Relaxed structures from a DFT study of gaseous Ru(C2H4)(CO)4; name: tetracarbonyl(ethylene)ruthenium

They can include metastable forms and fragments. An ion may have rearranged or come apart. Learned potentials proposed many of the starting structures.

The neutral form of Ru(C2H4)(CO)4 (6 C, 4 H, 4 O and 1 Ru atoms, singlet), relaxed in ωB97X-D3(BJ):
15
pbc="F F F"
Ru -0.145 0.009 0.536
C -0.288 -0.142 -1.648
C 1.075 0.09 -1.285
H -0.873 0.667 -2.097
H -0.594 -1.135 -1.99
H 1.52 1.075 -1.46
H 1.799 -0.727 -1.354
C -1.938 -0.225 1.242
O -2.994 -0.363 1.652
C 0.179 -1.908 0.536
O 0.38 -3.026 0.491
C -0.412 1.921 0.31
O -0.557 3.036 0.134
C 1.064 0.284 2.03
O 1.783 0.444 2.902

The cation of Ru(C2H4)(CO)4 (6 C, 4 H, 4 O and 1 Ru atoms, charge +1, doublet), relaxed in ωB97X-D3(BJ):
15
pbc="F F F"
Ru -0.478 -0.054 0.407
C 0.159 -0.075 -1.926
C 1.321 0.145 -1.227
H -0.406 0.755 -2.363
H -0.116 -1.079 -2.267
H 1.715 1.158 -1.095
H 2.006 -0.677 -0.999
C -1.929 -0.217 1.697
O -2.74 -0.306 2.477
C -0.241 -2.026 0.401
O -0.087 -3.142 0.387
C -0.856 1.885 0.197
O -1.05 2.988 0.069
C 0.951 0.24 1.731
O 1.751 0.405 2.51

The anion of Ru(C2H4)(CO)4 (6 C, 4 H, 4 O and 1 Ru atoms, charge -1, doublet), relaxed in ωB97X-D3(BJ):
15
pbc="F F F"
Ru -0.109 -0.086 0.466
C -0.26 -0.232 -1.711
C 1.109 -0.013 -1.35
H -0.837 0.602 -2.126
H -0.57 -1.217 -2.078
H 1.542 0.981 -1.498
H 1.828 -0.835 -1.447
C -1.897 -0.084 1.131
O -2.975 -0.086 1.546
C 0.157 -1.963 0.611
O 0.308 -3.101 0.739
C -0.361 2.037 0.144
O -0.678 2.938 0.841
C 1.032 0.388 1.92
O 1.71 0.671 2.811
